Relaxed structures from a DFT study of a free-standing (110) film of 12 cation layers cut from rock salt (Fm-3m) GaN; bare

They can include metastable forms, forms that only their symmetry keeps from distorting, and reference structures, such as a clean host or a free molecule. Many lattices were held, and may come from another functional. Learned potentials proposed many of the starting structures, and made any amorphous part.

A film (12 Ga and 12 N atoms), relaxed in r2SCAN+rVV10:
24
Lattice="2.9824 0 0 0 4.2178 0 0 0 31.4" pbc="T T F"
N 0.889 3.867 7.024
Ga 2.38 2.848 7.297
Ga 0.891 0.505 8.746
N 2.391 1.719 8.814
Ga 1.629 2.215 10.582
N 1.317 4.127 10.561
Ga 2.91 0.024 11.922
N 0.046 2.06 11.966
Ga 1.494 2.097 13.498
N 1.541 4.189 13.478
Ga 0.017 4.199 14.935
N 0.009 2.084 14.95
N 1.499 4.193 16.45
Ga 1.507 2.09 16.465
N 0.048 2.08 17.922
Ga 0.001 4.206 17.902
N 1.533 4.169 19.434
Ga 1.414 2.133 19.478
Ga 0.133 0.107 20.818
N 2.802 2.019 20.839
N 0.893 3.828 22.586
Ga 2.375 2.614 22.654
Ga 0.881 0.739 24.103
N 2.372 1.758 24.376

A film (12 Ga and 12 N atoms), relaxed in r2SCAN+rVV10:
24
Lattice="2.9824 0 0 0 4.2178 0 0 0 31.7" pbc="T T F"
N 1.028 0.337 7.002
Ga 2.519 1.354 7.241
Ga 1.026 3.667 8.734
N 2.516 2.519 8.754
N 1.04 0.373 10.428
Ga 2.519 1.598 10.428
N 0.005 2.187 12.207
Ga 0.352 4.086 12.205
N 1.724 0.033 13.604
Ga 1.61 2.066 13.57
N 0.245 2.12 15.12
Ga 0.204 4.217 15.137
N 1.735 0.004 16.581
Ga 1.695 2.124 16.564
Ga 0.116 0.059 18.131
N 0.23 2.093 18.097
Ga 1.839 2.258 19.496
N 1.493 4.157 19.494
Ga 1.024 0.529 21.272
N 2.528 1.754 21.273
N 1.021 3.826 22.947
Ga 2.512 2.679 22.966
Ga 1.023 0.775 24.458
N 2.515 1.791 24.698
